Relaxed structures: P4/mmm NbRu(101) on Pm-3m RbCaF3(110)

6 cells of NbRu(101) on 3 of RbCaF3(110), with [12-1] along [1-11]; the film is strained by +3.3% and −2.7% in the plane and −0.1% along its normal. The learned potential PET-MAD placed the film on the substrate, for up to three pairs of terminations. DFT then relaxed up to 6 Å on each side of the interface, with the rest of the substrate held and the rest of the film rigid, and the same atoms of each slab alone.

The interface (18 Ca, 54 F, 36 Nb, 18 Rb and 36 Ru atoms), relaxed in r2SCAN+rVV10:
162
Lattice="4.4376 6.2758 0 -8.8753 6.2758 0 0 0 44.8" pbc="T T F"
F -2.216 1.978 6.828
F -6.654 8.254 6.828
F -2.216 8.254 6.828
F -4.434 5.999 7.727
F 0.004 5.999 7.727
F -4.434 12.275 7.727
Rb 0.003 3.101 7.934
Ca -6.652 6.368 7.851
Ca -2.214 6.368 7.851
Ca 2.224 6.368 7.851
Rb -4.435 9.377 7.934
Rb 0.003 9.377 7.934
F -2.219 4.557 9.215
F 2.219 4.557 9.215
F -2.219 10.833 9.215
F -6.662 7.575 9.662
F -2.224 7.575 9.662
F 2.213 7.575 9.662
Ca -2.217 3.124 10.951
F -4.436 3.17 10.973
F 0.002 3.17 10.973
Rb -4.436 6.248 11.045
Rb 0.001 6.248 11.045
Ca -6.654 9.4 10.951
F -4.436 9.446 10.973
Ca -2.217 9.4 10.951
Rb -4.437 12.524 11.045
F -2.219 1.569 12.543
F -6.656 4.707 12.543
F -2.219 4.707 12.543
F 2.219 4.707 12.543
F -6.656 7.845 12.543
F -2.219 7.845 12.543
F 0 0 14.112
Rb -4.438 3.138 14.112
Rb 0 3.138 14.112
Ca -6.656 6.276 14.112
F -4.438 6.276 14.112
Ca -2.219 6.276 14.112
F 0 6.276 14.112
Ca 2.219 6.276 14.112
Rb -4.438 9.414 14.112
F -2.219 1.569 15.681
F -6.657 4.707 15.681
F -2.219 4.707 15.681
F 2.219 4.707 15.681
F -6.656 7.845 15.681
F -2.219 7.845 15.681
Rb 0 0 17.25
F -4.438 3.138 17.25
Ca -2.219 3.138 17.25
F 0 3.138 17.25
Ca 2.219 3.138 17.25
Rb -4.438 6.276 17.25
Rb 0 6.276 17.25
F -4.438 9.414 17.25
Ca -2.219 9.414 17.25
F -2.219 1.569 18.819
F -6.656 4.707 18.819
F -2.219 4.707 18.819
F 2.219 4.707 18.819
F -6.656 7.845 18.819
F -2.219 7.845 18.819
F -0.027 6.282 20.25
Rb -4.412 3.145 20.262
Rb 0.075 3.135 20.334
F -4.419 6.297 20.292
Rb -4.552 9.4 20.348
Ca -6.63 6.284 20.406
Ca -2.229 6.266 20.386
Ca 2.206 6.265 20.367
F -4.432 12.53 20.431
F 2.119 4.627 21.813
F -6.598 7.968 21.808
F -2.36 4.524 21.864
F 1.923 7.757 21.999
F -6.381 4.784 22.1
F -2.135 7.892 22.074
F -0.019 2.838 23.09
Rb -0.144 6.276 23.132
F -4.404 9.674 23.127
Rb -8.812 6.279 23.294
Rb -4.183 6.164 23.364
Ca 2.199 3.192 23.541
Ca -2.163 2.945 23.577
Ca -2.279 9.534 23.633
F -4.442 3.348 24.209
F 1.776 5.25 24.491
F -6.193 7.477 24.484
F -1.764 4.824 24.564
Nb -4.519 3.339 26.479
Nb 1.475 5.455 26.519
Nb -6.018 7.505 26.521
Nb -1.542 4.475 26.576
Nb -0.072 0.262 26.78
Nb -3.069 8.563 26.802
Ru -2.282 1.845 26.889
Ru 0.647 2.884 26.94
Ru -6.762 4.911 26.912
Ru -0.796 7.033 26.924
Ru -3.795 5.968 26.962
Ru -5.217 10.168 26.954
Ru -3.046 3.863 28.942
Nb 0.669 7.545 28.946
Nb -0.824 2.362 28.981
Nb 2.15 3.352 28.957
Ru -0.058 4.95 28.96
Nb -5.259 5.432 28.965
Ru 2.881 5.993 28.955
Nb -2.278 6.446 28.997
Ru -7.467 7.01 28.96
Ru -4.526 8.045 28.989
Ru -1.546 9.1 28.954
Nb -3.773 10.668 29.021
Ru -2.313 1.828 31.087
Ru 0.648 2.874 31.083
Ru -6.748 4.964 31.102
Ru -3.794 6 31.087
Ru -0.828 7.064 31.086
Ru -5.28 10.2 31.096
Nb -4.531 3.398 31.343
Nb 1.379 5.498 31.344
Nb -0.099 0.277 31.352
Nb -1.571 4.446 31.354
Nb -6.016 7.586 31.357
Nb -3.056 8.619 31.356
Nb -1.028 2.882 33.509
Nb 1.93 3.928 33.509
Ru -3.247 4.451 33.509
Ru -0.289 5.497 33.509
Nb -5.466 6.02 33.509
Ru 2.67 6.543 33.509
Nb -2.508 7.066 33.509
Ru -7.685 7.589 33.509
Nb 0.451 8.112 33.509
Ru -4.726 8.635 33.509
Ru -1.768 9.681 33.509
Nb -3.987 11.249 33.509
Nb -0.295 0.822 35.754
Ru -2.518 2.391 35.809
Ru 0.441 3.437 35.809
Nb -4.733 3.96 35.754
Nb -1.775 5.006 35.754
Ru -6.955 5.529 35.809
Nb 1.184 6.052 35.754
Ru -3.997 6.575 35.809
Ru -1.039 7.621 35.809
Nb -6.212 8.144 35.754
Nb -3.254 9.19 35.754
Ru -5.476 10.759 35.809
Ru -3.253 4.488 37.827
Ru -0.294 5.534 37.827
Ru 2.664 6.58 37.827
Ru -7.69 7.626 37.827
Ru -4.732 8.672 37.827
Ru -1.774 9.718 37.827
Nb -1.034 2.911 38.046
Nb 1.924 3.957 38.046
Nb -5.472 6.049 38.046
Nb -2.514 7.095 38.046
Nb 0.445 8.141 38.046
Nb -3.993 11.279 38.046

The strained slab of P4/mmm NbRu(101) alone (36 Nb and 36 Ru atoms), relaxed in r2SCAN+rVV10:
72
Lattice="4.4376 6.2758 0 -8.8753 6.2758 0 0 0 25.6" pbc="T T F"
Nb -1.365 3.893 7.06
Nb 1.594 4.939 7.06
Nb -5.803 7.031 7.06
Nb -2.844 8.077 7.06
Nb 0.114 9.123 7.06
Nb -4.323 12.261 7.06
Ru 0.854 2.338 7.347
Ru -3.584 5.476 7.347
Ru -0.625 6.522 7.347
Ru 2.333 7.568 7.347
Ru -5.063 9.66 7.347
Ru -2.105 10.706 7.347
Nb -0.618 1.78 9.385
Ru -2.84 3.353 9.35
Ru 0.119 4.399 9.35
Nb -5.056 4.918 9.385
Ru 3.077 5.445 9.35
Nb -2.097 5.964 9.385
Ru -7.278 6.491 9.35
Nb 0.861 7.01 9.385
Ru -4.319 7.537 9.35
Ru -1.361 8.583 9.35
Nb -6.535 9.102 9.385
Nb -3.577 10.148 9.385
Ru 0.843 2.337 11.497
Ru -3.594 5.475 11.497
Ru -0.636 6.521 11.497
Ru 2.323 7.567 11.497
Ru -5.074 9.659 11.497
Ru -2.115 10.705 11.497
Nb -1.38 3.908 11.76
Nb 1.579 4.954 11.761
Nb -5.817 7.046 11.76
Nb -2.859 8.092 11.76
Nb 0.099 9.138 11.76
Nb -4.338 12.276 11.761
Nb -0.832 2.34 13.917
Nb 2.126 3.386 13.917
Ru -3.051 3.909 13.917
Ru -0.093 4.955 13.917
Nb -5.27 5.478 13.917
Ru 2.866 6.001 13.917
Nb -2.312 6.524 13.917
Ru -7.489 7.047 13.917
Nb 0.647 7.57 13.917
Ru -4.53 8.093 13.917
Ru -1.572 9.139 13.917
Nb -3.791 10.708 13.917
Nb -0.099 0.281 16.162
Ru -2.322 1.849 16.218
Ru 0.637 2.896 16.218
Nb -4.537 3.418 16.162
Nb -1.579 4.464 16.162
Ru -6.759 4.987 16.218
Nb 1.38 5.51 16.162
Ru -3.801 6.033 16.218
Ru -0.843 7.079 16.218
Nb -6.016 7.602 16.162
Nb -3.058 8.648 16.162
Ru -5.28 10.217 16.218
Ru -3.057 3.947 18.235
Ru -0.098 4.993 18.235
Ru 2.86 6.039 18.235
Ru -7.494 7.085 18.235
Ru -4.536 8.13 18.235
Ru -1.577 9.176 18.235
Nb -0.838 2.369 18.454
Nb 2.12 3.415 18.454
Nb -5.276 5.507 18.454
Nb -2.317 6.553 18.454
Nb 0.641 7.599 18.454
Nb -3.797 10.737 18.454
